Relaxed surfaces of Zr3Te (I-4)

Miller indices refer to the conventional cell with roughly a = 11.4 Å, c = 5.7 Å. A slab's termination, or an adsorbate's site, needn't be the most stable one. Unless it was free, the lattice is the bulk crystal's, which may come from another functional.

A (110) slab with H added as an adsorbate (1 H, 16 Te and 48 Zr atoms), relaxed in r2SCAN with the first 32 atoms held:
65
Lattice="2.8324 8.0549 0 -11.3295 0 0 0 0 29.5432" pbc="T T F"
Te -7.243 6.107 6.436
Te -1.579 6.107 6.436
Zr -5.522 3.75 6.603
Zr 0.143 3.75 6.603
Zr -4.372 6.621 6.698
Zr 1.293 6.621 6.698
Zr -9.895 0.926 7.077
Zr -4.23 0.926 7.077
Te -7.088 1.435 7.263
Te -1.424 1.435 7.263
Zr -8.685 3.927 8.015
Zr -3.02 3.927 8.015
Zr -8.525 7.23 9.218
Zr -2.86 7.23 9.218
Zr -5.433 5.482 9.303
Zr 0.231 5.482 9.303
Zr -5.468 2.479 9.637
Zr 0.197 2.479 9.637
Zr -8.514 0.773 9.775
Zr -2.849 0.773 9.775
Zr -8.69 4.215 11.033
Zr -3.026 4.215 11.033
Te -6.913 6.627 11.544
Te -1.248 6.627 11.544
Te -7.216 1.973 12.12
Te -1.552 1.973 12.12
Zr -4.086 7.098 12.187
Zr 1.578 7.098 12.187
Zr -10.047 1.303 12.56
Zr -4.383 1.303 12.56
Zr -5.595 4.284 12.722
Zr 0.07 4.284 12.722
Zr -8.439 3.79 14.273
Zr -2.782 3.779 14.278
Zr -7.219 6.692 14.445
Zr -1.556 6.675 14.436
Zr -7.022 0.965 14.878
Zr -1.357 0.958 14.884
Te -4.44 6.111 14.959
Te 1.224 6.108 14.953
Te -9.892 1.382 15.439
Te -4.225 1.357 15.459
Zr -5.792 3.916 16.292
Zr -0.124 3.917 16.289
Zr -8.363 5.69 17.247
Zr -2.698 5.667 17.25
Zr -8.264 2.531 17.381
Zr -2.583 2.53 17.391
Zr -5.591 7.089 17.854
Zr 0.064 7.098 17.853
Zr -5.645 1.135 18.068
Zr 0.033 1.104 18.051
Zr -9.845 4.123 19.335
Zr -6.914 4.139 19.416
Zr -4.137 4.124 19.4
Zr -1.281 4.154 19.482
Zr -2.715 6.955 19.972
Zr -8.38 1.266 20.058
Zr -2.706 1.279 20.068
Zr -8.37 6.899 20.053
H -8.415 4.923 20.657
Te -5.502 6.423 20.86
Te 0.095 6.438 20.859
Te 0.133 1.821 20.992
Te -5.541 1.851 20.996

A (110) slab with OH added as an adsorbate (1 H, 1 O, 16 Te and 48 Zr atoms), relaxed in r2SCAN with the first 32 atoms held:
66
Lattice="2.8324 8.0549 0 -11.3295 0 0 0 0 29.5432" pbc="T T F"
Te -7.243 6.107 6.436
Te -1.579 6.107 6.436
Zr -5.522 3.75 6.603
Zr 0.143 3.75 6.603
Zr -4.372 6.621 6.698
Zr 1.293 6.621 6.698
Zr -9.895 0.926 7.077
Zr -4.23 0.926 7.077
Te -7.088 1.435 7.263
Te -1.424 1.435 7.263
Zr -8.685 3.927 8.015
Zr -3.02 3.927 8.015
Zr -8.525 7.23 9.218
Zr -2.86 7.23 9.218
Zr -5.433 5.482 9.303
Zr 0.231 5.482 9.303
Zr -5.468 2.479 9.637
Zr 0.197 2.479 9.637
Zr -8.514 0.773 9.775
Zr -2.849 0.773 9.775
Zr -8.69 4.215 11.033
Zr -3.026 4.215 11.033
Te -6.913 6.627 11.544
Te -1.248 6.627 11.544
Te -7.216 1.973 12.12
Te -1.552 1.973 12.12
Zr -4.086 7.098 12.187
Zr 1.578 7.098 12.187
Zr -10.047 1.303 12.56
Zr -4.383 1.303 12.56
Zr -5.595 4.284 12.722
Zr 0.07 4.284 12.722
Zr -8.469 3.758 14.282
Zr -2.793 3.765 14.282
Zr -7.212 6.623 14.399
Zr -1.55 6.643 14.41
Zr -6.971 0.978 14.876
Zr -1.313 0.976 14.868
Te 1.231 6.12 14.95
Te -4.426 6.119 14.957
Te -9.846 1.26 15.496
Te -4.176 1.286 15.502
Zr -5.744 3.912 16.285
Zr -0.084 3.909 16.29
Zr -8.33 5.723 17.204
Zr -2.686 5.711 17.248
Zr -8.246 2.557 17.382
Zr -2.579 2.592 17.393
Zr -5.589 7.199 17.782
Zr 0.075 7.166 17.811
Zr -5.619 1.213 18.114
Zr 0.045 1.254 18.11
Zr -9.801 4.198 19.334
Zr -6.893 4.218 19.393
Zr -4.113 4.162 19.416
Zr -1.27 4.233 19.502
Zr -8.342 7.084 19.872
Zr -2.677 7.011 19.959
Zr -2.682 1.331 20.076
Zr -8.357 1.41 20.146
Te -5.523 6.529 20.823
Te 0.186 6.496 20.837
Te -5.414 1.885 21.044
O -8.368 3.465 20.963
Te 0.046 1.891 21.06
H -8.412 3.703 21.894

A (110) slab (16 Te and 48 Zr atoms), relaxed in r2SCAN with the first 32 atoms held:
64
Lattice="2.8324 8.0549 0 -11.3295 0 0 0 0 29.5432" pbc="T T F"
Te -7.243 6.107 6.436
Te -1.579 6.107 6.436
Zr -5.522 3.75 6.603
Zr 0.143 3.75 6.603
Zr -4.372 6.621 6.698
Zr 1.293 6.621 6.698
Zr -9.895 0.926 7.077
Zr -4.23 0.926 7.077
Te -7.088 1.435 7.263
Te -1.424 1.435 7.263
Zr -8.685 3.927 8.015
Zr -3.02 3.927 8.015
Zr -8.525 7.23 9.218
Zr -2.86 7.23 9.218
Zr -5.433 5.482 9.303
Zr 0.231 5.482 9.303
Zr -5.468 2.479 9.637
Zr 0.197 2.479 9.637
Zr -8.514 0.773 9.775
Zr -2.849 0.773 9.775
Zr -8.69 4.215 11.033
Zr -3.026 4.215 11.033
Te -6.913 6.627 11.544
Te -1.248 6.627 11.544
Te -7.216 1.973 12.12
Te -1.552 1.973 12.12
Zr -4.086 7.098 12.187
Zr 1.578 7.098 12.187
Zr -10.047 1.303 12.56
Zr -4.383 1.303 12.56
Zr -5.595 4.284 12.722
Zr 0.07 4.284 12.722
Zr -8.456 3.772 14.274
Zr -2.79 3.773 14.275
Zr -7.217 6.656 14.417
Zr -1.552 6.658 14.416
Zr -7.015 0.97 14.877
Zr -1.351 0.97 14.878
Te -4.438 6.115 14.957
Te 1.227 6.114 14.956
Te -9.882 1.319 15.478
Te -4.219 1.322 15.478
Zr -5.791 3.921 16.288
Zr -0.126 3.92 16.284
Zr -8.366 5.694 17.242
Zr -2.699 5.697 17.241
Zr -8.273 2.569 17.387
Zr -2.606 2.569 17.387
Zr -5.608 7.148 17.835
Zr 0.057 7.15 17.835
Zr -5.653 1.174 18.09
Zr 0.012 1.171 18.089
Zr -4.194 4.17 19.344
Zr -9.857 4.166 19.353
Zr -6.945 4.193 19.457
Zr -1.278 4.195 19.456
Zr -8.391 6.983 19.97
Zr -2.727 6.983 19.969
Zr -8.392 1.33 20.073
Zr -2.728 1.335 20.07
Te -5.544 6.471 20.851
Te 0.12 6.478 20.851
Te -5.551 1.893 21.012
Te 0.114 1.89 21.011

A (110) slab with N added as an adsorbate (1 N, 16 Te and 48 Zr atoms), relaxed in r2SCAN with the first 32 atoms held:
65
Lattice="2.8324 8.0549 0 -11.3295 0 0 0 0 29.5432" pbc="T T F"
Te -7.243 6.107 6.436
Te -1.579 6.107 6.436
Zr -5.522 3.75 6.603
Zr 0.143 3.75 6.603
Zr -4.372 6.621 6.698
Zr 1.293 6.621 6.698
Zr -9.895 0.926 7.077
Zr -4.23 0.926 7.077
Te -7.088 1.435 7.263
Te -1.424 1.435 7.263
Zr -8.685 3.927 8.015
Zr -3.02 3.927 8.015
Zr -8.525 7.23 9.218
Zr -2.86 7.23 9.218
Zr -5.433 5.482 9.303
Zr 0.231 5.482 9.303
Zr -5.468 2.479 9.637
Zr 0.197 2.479 9.637
Zr -8.514 0.773 9.775
Zr -2.849 0.773 9.775
Zr -8.69 4.215 11.033
Zr -3.026 4.215 11.033
Te -6.913 6.627 11.544
Te -1.248 6.627 11.544
Te -7.216 1.973 12.12
Te -1.552 1.973 12.12
Zr -4.086 7.098 12.187
Zr 1.578 7.098 12.187
Zr -10.047 1.303 12.56
Zr -4.383 1.303 12.56
Zr -5.595 4.284 12.722
Zr 0.07 4.284 12.722
Zr -8.419 3.829 14.265
Zr -2.776 3.808 14.285
Zr -1.568 6.732 14.473
Zr -7.223 6.769 14.484
Zr -7.081 0.96 14.898
Zr -1.398 0.955 14.891
Te -4.458 6.116 14.941
Te 1.212 6.107 14.923
Te -4.295 1.448 15.404
Te -9.946 1.511 15.427
Zr -5.8 3.954 16.311
Zr -0.205 4.024 16.381
Zr -8.404 5.728 17.247
Zr -2.613 2.472 17.348
Zr -2.794 5.734 17.3
Zr -8.252 2.561 17.399
Zr 0.145 7.13 17.843
Zr -5.761 7.16 17.805
Zr -5.642 1.034 18.064
Zr 0.021 1.14 18.051
Zr -4.324 3.84 19.302
Zr 1.459 4.189 19.342
N -2.857 5.346 19.37
Zr -1.274 3.962 19.499
Zr -6.973 4.296 19.469
Zr -8.436 1.295 20.043
Zr -8.44 6.971 19.999
Zr -2.772 1.258 20.071
Zr -2.756 7.029 20.348
Te 0.111 6.393 20.905
Te -5.652 6.5 20.932
Te 0.103 1.81 21.017
Te -5.635 1.873 21.05

A (301) slab (16 Te and 48 Zr atoms), relaxed in r2SCAN+rVV10 with the first 23 atoms held:
64
Lattice="11.356 0 0 5.678 10.1951 0 0 0 27.5144" pbc="T T F"
Zr 7.789 9.578 11.934
Zr 5.9 0.993 11.976
Zr 7.283 4.561 12.169
Zr 12.528 5.849 12.176
Zr 4.073 4.314 12.538
Zr 5.456 7.469 12.454
Zr 12.289 2.687 12.59
Zr 13.823 9.088 12.93
Zr 8.889 2.048 13.293
Te 10.984 0.055 13.361
Te 8.078 6.995 13.621
Zr 10.184 4.81 13.727
Zr 10.423 8.68 13.788
Zr 3.567 1.312 14.124
Te 6.05 2.888 14.204
Te 14.634 6.581 14.238
Zr 13.467 4.071 15.078
Zr 5.9 5.682 15.12
Zr 6.85 0.343 15.32
Zr 7.283 9.25 15.313
Zr 11.134 1.963 15.598
Zr 12.289 7.375 15.734
Zr 15.429 9.002 15.682
Te 11.75 3.822 7.771
Te 8.911 7.397 7.913
Zr 15.719 9.538 7.897
Zr 9.364 2.099 8.054
Zr 11.614 6.557 8.924
Zr 7.996 4.849 8.979
Zr 12.95 10.144 9.064
Zr 1.06 1.273 9.183
Zr 5.506 2.564 9.294
Zr 9.715 9.775 9.432
Zr 6.531 8.266 9.535
Zr 13.761 4.352 9.804
Te 5.237 5.509 9.938
Zr 14.518 7.566 10.152
Te 8.079 2.337 10.561
Zr 10.521 3.938 10.624
Zr 10.127 0.197 10.677
Zr 9.248 6.756 10.957
Te 3.283 1.893 11.078
Te 11.704 8.399 11.091
Zr 8.172 3.507 16.07
Te 10.98 4.741 16.466
Zr 8.896 6.74 16.452
Te 2.434 1.533 16.666
Zr 4.746 3.16 16.844
Zr 10.238 9.555 16.968
Zr 3.54 5.996 17.274
Te 9.001 1.004 17.534
Te 5.963 7.651 17.492
Zr 0.459 0.326 18.233
Zr 6.867 4.944 18.244
Zr 13.312 8.711 18.166
Zr 12.92 3.689 18.441
Zr 6.45 1.728 18.742
Zr 11.094 6.603 18.695
Zr 9.72 3.594 18.756
Zr 8.321 8.336 18.967
Zr 3.323 1.304 19.386
Zr 4.411 3.955 19.726
Te 10.992 9.352 19.932
Te 13.718 6.191 19.996

A (141) slab (20 Te and 60 Zr atoms), relaxed in r2SCAN+rVV10 with the first 31 atoms held:
80
Lattice="11.6696 0 0 -1.4294 12.6009 0 0 0 27.4649" pbc="T T F"
Zr 5.989 9.477 11.49
Te 9.85 0.792 11.598
Te 5.658 0.998 12.451
Zr 9.666 5.648 12.484
Zr 1.787 6.208 12.539
Zr -0.225 2.957 12.796
Zr 0.464 10.591 12.848
Zr 8.015 2.661 12.959
Te 4.155 7.879 13.054
Zr 2.724 1.055 13.232
Zr 5.038 3.771 13.21
Zr 8.636 8.953 13.207
Zr 3.507 10.905 13.216
Zr 6.626 11.852 13.346
Zr 6.74 6.541 13.481
Te -0.421 7.805 13.675
Zr 10.086 12.47 13.965
Te 2.277 3.785 14.073
Te 9.754 3.992 14.926
Zr 2.093 8.642 14.959
Zr 5.883 9.201 15.014
Zr 5.99 0.984 15.324
Zr 3.871 5.951 15.271
Zr 0.441 5.655 15.434
Te 8.251 10.873 15.529
Zr 9.032 1.297 15.691
Zr 6.82 4.048 15.708
Zr 9.134 6.765 15.686
Zr 1.063 11.947 15.682
Zr 0.482 2.244 15.821
Zr -0.834 9.535 15.956
Te 7.726 7.564 7.237
Zr -0.22 12.07 7.794
Te 7.543 1.978 8.023
Zr 1.635 9.447 7.95
Zr 10.113 9.186 8.148
Zr 3.955 4.61 8.161
Zr 6.851 4.967 8.343
Te 3.118 1.689 8.51
Zr 10.057 5.991 8.505
Zr 4.925 7.654 8.478
Zr 7.233 10.249 8.457
Zr 10.117 0.527 8.554
Zr 0.463 2.984 8.605
Te 4.339 10.511 8.788
Zr 1.923 6.51 9.137
Zr 5.52 2.661 10.043
Zr 9.338 3.242 10.021
Te 0.174 10.547 10.094
Zr 7.991 7.591 10.274
Zr 5.953 12.556 10.26
Zr 2.564 12.212 10.4
Te 0.024 4.933 10.624
Zr 0.946 0.753 10.702
Zr -0.563 7.873 10.735
Zr 4.555 5.957 10.823
Zr 2.638 8.892 10.8
Zr 8.918 10.658 10.798
Zr 2.59 3.519 10.914
Te 7.162 4.812 11.216
Te 3.679 10.803 16.114
Zr 3.895 2.741 16.431
Te 6.35 6.812 16.468
Zr 6.189 11.637 17.415
Zr 9.833 12.191 17.51
Zr 9.937 3.851 17.727
Te 2.27 7.027 17.692
Zr 7.964 8.897 17.729
Zr 4.685 8.803 17.889
Zr 1.437 9.882 17.917
Zr 1.645 4.199 17.954
Zr 10.831 6.961 18.036
Zr 6.559 2.373 18.076
Te 1.977 1.188 18.175
Zr 4.714 5.084 18.153
Zr 4.668 0.036 18.292
Zr 7.89 5.645 18.591
Te 9.165 1.153 18.8
Te 10.435 9.734 19.079
Zr 3.963 2.713 19.631

A (411) slab (20 Te and 60 Zr atoms), relaxed in r2SCAN+rVV10 with the first 26 atoms held:
80
Lattice="11.6696 0 0 1.4294 12.6009 0 0 0 26.9533" pbc="T T F"
Zr 4.93 5.549 11.245
Zr 1.566 0.427 11.536
Zr 9.776 1.151 12.027
Te 12.09 5.977 12.451
Zr 7.132 10.295 12.483
Te 7.515 5.381 12.64
Zr 3.703 10.19 12.805
Zr 3.632 2.695 12.867
Zr 9.577 7.396 13.031
Zr 0.589 3.115 13.106
Zr 6.898 0.654 13.329
Te 12.87 11.601 13.378
Te 5.393 12.477 13.421
Zr 10.109 10.75 13.526
Zr 5.787 7.555 13.57
Zr 3.033 5.733 13.666
Zr 12.504 8.543 13.721
Zr 9.14 3.421 14.011
Zr 5.68 4.145 14.503
Te 7.994 8.971 14.926
Zr 1.607 0.687 14.959
Te 3.419 8.375 15.115
Zr 9.847 0.583 15.28
Zr 11.205 5.689 15.342
Zr 5.481 10.389 15.506
Zr 8.163 6.108 15.581
Te 8.494 0.128 7.316
Te 5.44 11.945 7.622
Zr 3.657 4.133 7.704
Te 1.801 6.471 7.927
Zr 11.912 4.064 7.989
Te 9.321 5.471 8.143
Zr 5.996 1.497 8.214
Zr 1.416 9.334 8.246
Zr 10.288 10.023 8.296
Zr 2.326 1.556 8.599
Zr 4.63 6.976 8.602
Zr 6.55 4.545 8.67
Zr 9.041 2.492 8.861
Zr 12.455 12.427 8.898
Zr 7.17 10.163 9.156
Zr 3.546 10.781 9.622
Zr 11.261 7.22 9.772
Te 4.446 2.911 10.135
Te 11.654 2.414 10.234
Zr 7.789 7.1 10.178
Zr 1.976 4.606 10.383
Zr 9.237 12.287 10.367
Zr 4.688 0.036 10.597
Zr 2.521 7.76 10.908
Te 5.327 8.629 10.867
Te 9.468 9.388 10.945
Zr 12.321 10.271 10.923
Zr 9.878 4.599 11.019
Zr 7.131 2.739 11.205
Te 7.362 1.992 15.812
Te 11.522 2.917 15.804
Zr 2.783 3.723 15.884
Zr 4.606 1.155 16.007
Zr 1.725 10.522 16.1
Zr 10.597 8.734 16.158
Zr 8.532 11.524 16.16
Zr 5.056 6.4 16.523
Zr 1.601 7.073 16.958
Zr 9.215 3.625 17.463
Zr 7.199 8.605 17.612
Te 3.835 11.973 17.554
Zr 5.756 3.472 17.73
Te 11.138 11.462 17.698
Zr 11.655 1.074 17.891
Zr 3.99 9.067 17.942
Zr 10.247 6.667 18.131
Zr 0.484 4.251 18.311
Zr 6.68 11.67 18.349
Zr 7.765 0.914 18.439
Zr 2.948 2.076 18.399
Te 7.388 5.777 18.5
Te 3.342 5.058 18.576
Zr 12.277 9.008 18.813
Zr 9.27 9.815 19.062

A (211) slab (12 Te and 36 Zr atoms), relaxed in r2SCAN+rVV10 with the first 20 atoms held:
48
Lattice="8.5115 0 0 -2.8079 11.3267 0 0 0 26.6399" pbc="T T F"
Zr 2.313 9.391 11.276
Zr 0.44 1.814 11.422
Zr -0.709 5.062 11.469
Te 1.777 6.567 11.589
Te 3.297 2.229 12.042
Zr 5.121 9.849 12.213
Zr 5.889 0.982 12.337
Zr -0.177 10.728 12.501
Te 6.238 7.102 12.872
Zr 4.936 4.31 13.203
Zr 1.728 4.28 13.456
Te 7.582 3.117 13.679
Zr 0.413 7.859 13.835
Zr 3.526 7.174 13.875
Zr 0.226 0.559 14.378
Zr 2.764 10.12 14.357
Zr 3.249 1.821 15.051
Zr 7.08 5.57 15.198
Zr 5.93 8.818 15.245
Te -0.095 10.323 15.364
Zr -0.485 8.909 7.83
Zr 4.139 5.468 7.977
Te 2.357 9.905 8.051
Zr 7.01 6.045 8.658
Zr 1.788 7.096 8.797
Zr 4.913 8.505 8.789
Te -0.39 3.203 8.954
Zr 6.776 0.462 9.553
Zr 3.725 0.557 9.727
Te -1.804 10.73 9.724
Zr 5.379 3.376 10.021
Zr 2.239 4.162 9.979
Zr 4.578 6.326 10.715
Zr -0.735 8.142 10.665
Zr 6.058 2.171 15.924
Te 1.428 5.96 15.911
Zr 4.111 4.743 16.025
Zr 0.745 3.141 16.294
Zr 3.088 8.128 16.749
Te 4.412 10.787 16.815
Zr -0.091 8.134 17.104
Zr 1.392 0.451 17.507
Te 5.729 6.916 17.634
Zr 1.59 11.024 17.555
Zr 3.837 2.523 18.034
Zr 6.796 4.18 18.017
Zr 6.704 1.452 18.863
Te 0.842 2.779 19.263

A (101) slab (12 Te and 36 Zr atoms), relaxed in r2SCAN+rVV10 with the first 22 atoms held:
48
Lattice="8.5115 0 0 0.936 8.4599 0 0 0 30.0581" pbc="T T F"
Zr 4.986 7.298 11.932
Te 6.151 1.108 12.117
Te 2.273 6.436 12.448
Zr 0.71 3.946 12.555
Zr 0.496 0.742 12.767
Zr 3.558 1.933 13.098
Te 6.734 5.531 13.505
Zr 3.876 4.724 14.141
Zr 6.817 2.793 14.434
Zr 6.784 8.229 14.704
Zr 3.575 7.99 14.791
Zr 0.709 6.103 14.902
Zr 1.518 2.932 15.349
Te 8.505 0.493 15.642
Zr 4.327 2.302 16.18
Zr 6.226 5.277 16.394
Zr 3.114 5.622 16.987
Te 5.215 7.891 17.172
Te 8.913 4.759 17.503
Zr 7.349 2.27 17.61
Zr 8.071 7.526 17.822
Zr 1.686 0.257 18.153
Zr 2.928 5.49 7.694
Zr 2.431 2.677 7.871
Zr 5.324 3.598 8.243
Te 8.591 7.252 8.243
Zr 5.618 6.378 9.159
Zr 8.836 4.499 9.35
Zr 7.723 1.439 9.639
Zr 4.491 1.249 9.727
Zr 2.667 7.647 9.759
Zr 3.42 4.549 10.45
Te 1.859 2.104 10.608
Zr 6.274 3.931 11.128
Zr 8.111 6.942 11.24
Te 4.92 3.833 18.565
Zr 2.05 3.052 19.131
Zr 4.915 1.096 19.511
Zr 4.811 6.499 19.701
Zr 1.621 6.318 19.92
Zr 7.427 4.448 20.003
Zr 8.241 1.239 20.283
Te 7.428 7.306 20.781
Zr 2.514 0.791 21.163
Zr 4.385 3.567 21.39
Zr 1.261 3.766 21.891
Te 3.315 6.172 22.307
Te 7.033 2.984 22.533

A (231) slab (16 Te and 48 Zr atoms), relaxed in r2SCAN+rVV10 with the first 24 atoms held:
64
Lattice="8.5115 0 0 -3.8316 15.5481 0 0 0 26.9261" pbc="T T F"
Zr 8.071 1.217 11.175
Zr -0.759 6.252 11.325
Te 5.215 1.917 11.431
Zr 3.517 13.023 11.568
Te 0.929 3.719 11.903
Zr 1.646 8.35 12.003
Zr 4.494 6.468 12.9
Zr 3.114 0.313 13.047
Zr -1.828 12.47 13.043
Te 1.031 13.497 13.001
Zr 6.784 3.778 13.087
Zr -1.377 9.304 13.069
Zr 3.575 3.54 13.176
Te -3.43 14.871 13.216
Zr 4.326 10.323 13.29
Zr 6.226 0.438 13.722
Zr 1.432 5.777 13.925
Zr 1.113 10.812 14.076
Te -1.425 6.478 14.181
Zr 0.709 2.035 14.318
Te 2.801 8.279 14.654
Zr 3.518 12.91 14.753
Zr -2.146 11.028 15.65
Te 6.734 2.509 15.751
Te 5.933 4.2 7.282
Te 1.347 5.751 7.471
Zr 3.076 3.392 7.849
Zr 4.161 6.515 7.789
Zr 3.311 0.199 7.901
Zr 0.712 1.198 8.173
Zr -1.342 6.63 8.459
Zr 5.775 1.628 8.64
Te -0.542 12.783 8.634
Zr 1.83 8.261 8.986
Te 3.562 14.629 9.079
Zr -0.157 3.791 9.172
Te -0.805 8.948 10.102
Zr 5.277 4.687 10.202
Te 3.245 10.419 10.223
Zr 2.61 1.912 10.322
Zr 4.813 7.883 10.29
Zr 2.487 5.69 10.424
Zr -2.249 14.491 10.353
Zr 0.953 14.744 10.386
Zr -2.526 11.272 10.451
Zr 0.591 11.421 10.998
Zr 4.95 4.924 15.543
Zr 3.865 1.418 15.672
Zr 0.171 8.284 15.82
Zr 0.478 13.727 15.83
Zr 5.384 8.118 15.885
Zr -2.319 14.744 16.006
Te 2.32 3.895 16.069
Zr -0.307 5.147 16.432
Zr 3.17 10.333 16.571
Zr 3.016 15.345 16.783
Zr 2.598 6.666 16.914
Te 0.386 10.863 17.232
Zr 0.853 1.759 17.356
Te 4.614 12.633 17.491
Zr -0.226 15.507 18.182
Zr 1.908 13.131 18.433
Zr -1.239 12.897 18.526
Zr -3.294 15.055 19.018

A (321) slab (16 Te and 48 Zr atoms), relaxed in r2SCAN+rVV10 with the first 28 atoms held:
64
Lattice="8.5115 0 0 3.8316 15.5481 0 0 0 25.2588" pbc="T T F"
Zr 7.802 5.81 10.672
Te 9 11.423 10.751
Zr 2.313 7.197 11.019
Zr 2.285 1.772 11.123
Zr 4.636 4.092 11.08
Zr 5.398 1.117 11.328
Zr 3.081 10.285 11.34
Zr 10.64 13.724 11.372
Zr 7.432 13.756 11.624
Zr 5.121 7.869 11.817
Zr 8.334 8.792 11.883
Te 1.777 4.533 12.009
Te 4.775 12.682 12.123
Zr 7.802 3.045 12.258
Zr 4.272 15.431 13.001
Te 6.238 5.365 13.124
Zr 5.93 10.37 13.423
Te 3.297 0.436 13.501
Zr 2.764 8.652 13.831
Zr 8.953 11.758 13.769
Zr 8.925 6.332 13.874
Zr 4.936 2.736 14.122
Zr 3.526 5.678 14.079
Zr 9.721 14.846 14.09
Zr 1.728 2.768 14.375
Zr 3.249 12.429 14.568
Zr 6.462 13.352 14.634
Te 8.417 9.094 14.759
Te 5.268 11.659 7.505
Zr 8.019 5.809 7.713
Te 2.345 6.905 7.801
Zr 1.135 1.544 8.088
Zr 4.24 2.618 8.497
Zr 7.925 12.689 8.479
Zr 11.016 11.957 8.587
Zr 10.168 14.961 8.617
Zr 3.987 9.11 8.742
Zr 4.957 5.807 8.787
Zr 9.438 9.245 8.928
Te 7.263 15.466 9.033
Zr 1.772 4.291 9.131
Zr 7.068 3.298 9.222
Te 6.734 8.121 9.167
Zr 4.842 13.923 9.456
Zr 6.143 10.868 10.257
Te 8.131 0.77 10.393
Te 7.59 1.704 14.783
Zr 5.938 7.581 15.048
Zr 7.036 4.406 15.803
Te 4.391 9.904 16.052
Zr 3.982 14.914 16.125
Zr 3.29 0.718 16.362
Te 1.334 5.002 16.421
Zr 7.063 11.004 16.487
Zr 3.088 7.273 16.636
Zr 9.476 13.257 16.559
Zr 4.012 3.83 16.691
Zr 10.095 10.333 16.726
Zr 6.036 1.235 17.049
Zr 8.343 7.436 17.015
Zr 0.657 2.272 17.209
Zr 3.852 12.308 17.606
Te 6.525 13.661 17.648
Te 5.691 6.221 17.759

A (130) slab (12 Te and 36 Zr atoms), relaxed in r2SCAN+rVV10:
48
Lattice="5.645 0 0 2.8225 17.9555 0 0 0 26.1791" pbc="T T F"
Zr 4.306 7.376 7.883
Te 1.49 7.419 8.038
Zr 6.009 3.024 8.547
Zr 2.936 9.911 8.502
Te 6.839 16.654 8.916
Zr 2.788 4.851 8.987
Zr 2.761 1.364 9.434
Zr 4.031 16.001 9.467
Te 6.873 12.049 9.55
Zr 5.492 9.431 9.93
Zr 4.071 12.754 9.9
Zr 5.578 5.946 10.102
Zr 5.658 0.567 10.67
Zr 2.941 7.614 10.715
Te 4.379 3.307 10.819
Zr 7.222 14.563 11.043
Zr 1.527 3.329 11.52
Zr 3.019 10.438 11.707
Zr 5.703 17.331 11.841
Te 4.423 14.704 11.96
Zr 5.623 11.97 12.441
Te 1.256 6.042 12.714
Zr 5.435 8.533 12.787
Zr 4.079 5.281 12.877
Zr 4.079 1.901 13.302
Zr 2.612 16.605 13.392
Te 1.256 1.14 13.465
Zr 2.801 13.167 13.738
Te 7.246 10.434 14.219
Zr 2.88 7.806 14.338
Zr 5.842 14.7 14.472
Zr 1.527 3.853 14.659
Zr 4.4 10.574 15.136
Te 4.379 3.875 15.36
Zr 5.658 6.615 15.509
Zr 5.763 17.524 15.464
Zr 5.578 1.236 16.077
Zr 2.67 15.706 16.249
Zr 6.893 12.384 16.279
Te 4.051 13.088 16.629
Zr 2.761 5.818 16.745
Zr 6.854 9.137 16.712
Zr 2.788 2.331 17.192
Te 4.017 8.483 17.263
Zr 6.009 4.158 17.632
Zr 5.758 15.227 17.677
Te 4.312 17.719 18.141
Zr 7.129 17.761 18.296

A (210) slab (20 Te and 60 Zr atoms), relaxed in r2SCAN+rVV10:
80
Lattice="5.645 0 0 0 25.3929 0 0 0 26.7928" pbc="T T F"
Te 1.128 24.103 7.37
Te 4.268 20.693 7.945
Zr 2.736 0.978 8.011
Te 1.5 7.033 8.055
Zr 0.088 16.262 8.087
Zr 4.305 6.414 8.207
Zr 3.999 23.697 8.297
Zr 0.005 9.578 8.427
Zr 5.62 13.179 8.417
Te 4.164 3.552 8.519
Zr 1.36 4.098 8.462
Zr 2.817 14.835 8.501
Zr 2.53 18.271 8.69
Zr 1.461 21.426 8.742
Zr 0.098 1.207 9.103
Zr 3.153 11.59 9.097
Zr 3.031 8.805 10.141
Zr 0.002 19.064 10.11
Te 4.087 16.702 10.439
Zr 1.5 24.125 10.371
Zr 2.822 5.443 10.719
Zr 0.021 7.223 10.71
Zr 2.692 1.995 10.766
Te 1.578 13.233 10.846
Zr 4.098 21.849 10.771
Zr 5.492 10.792 10.937
Zr 1.309 16.123 10.921
Te 4.322 24.78 10.955
Zr 4.394 13.955 11.205
Zr 0.19 3.861 11.344
Te 1.253 21.48 11.62
Zr 2.85 19.079 11.791
Zr 2.984 11.397 12.59
Zr 0.173 1.132 12.701
Te 1.331 9.049 12.676
Te 4.381 5.614 13.124
Zr 4.16 8.511 13.237
Zr 4.378 16.581 13.271
Zr 2.614 3.139 13.396
Zr 5.436 19.714 13.397
Zr 5.542 23.317 13.438
Zr 2.72 24.93 13.355
Zr 1.555 6.272 13.522
Zr 1.337 14.343 13.556
Te 1.558 17.24 13.669
Te 4.154 13.805 14.117
Zr 2.995 21.722 14.092
Zr 0.162 11.457 14.202
Zr 0.027 3.774 15.002
Te 4.076 1.374 15.173
Zr 3.012 18.992 15.449
Zr 1.571 8.899 15.588
Te 1.5 23.467 15.838
Zr 4.131 6.731 15.872
Te 4.401 9.621 15.947
Zr 2.67 12.062 15.856
Zr 1.276 1.004 16.022
Zr 5.514 20.859 16.027
Zr 2.843 15.63 16.082
Zr 0 17.41 16.074
Te 1.264 6.151 16.354
Zr 4.323 24.121 16.422
Zr 2.824 3.789 16.683
Zr 0.208 14.049 16.652
Zr 0.331 11.263 17.696
Zr 2.92 21.646 17.689
Zr 4.283 1.428 18.05
Zr 5.352 4.582 18.103
Zr 5.639 8.019 18.291
Zr 4.182 18.756 18.331
Te 1.342 19.302 18.274
Zr 2.797 9.675 18.376
Zr 2.828 13.275 18.366
Zr 1.176 24.55 18.496
Zr 1.482 16.44 18.586
Zr 2.911 6.592 18.705
Te 4.323 15.821 18.737
Te 1.446 2.161 18.848
Zr 5.559 21.876 18.781
Te 3.951 24.143 19.423
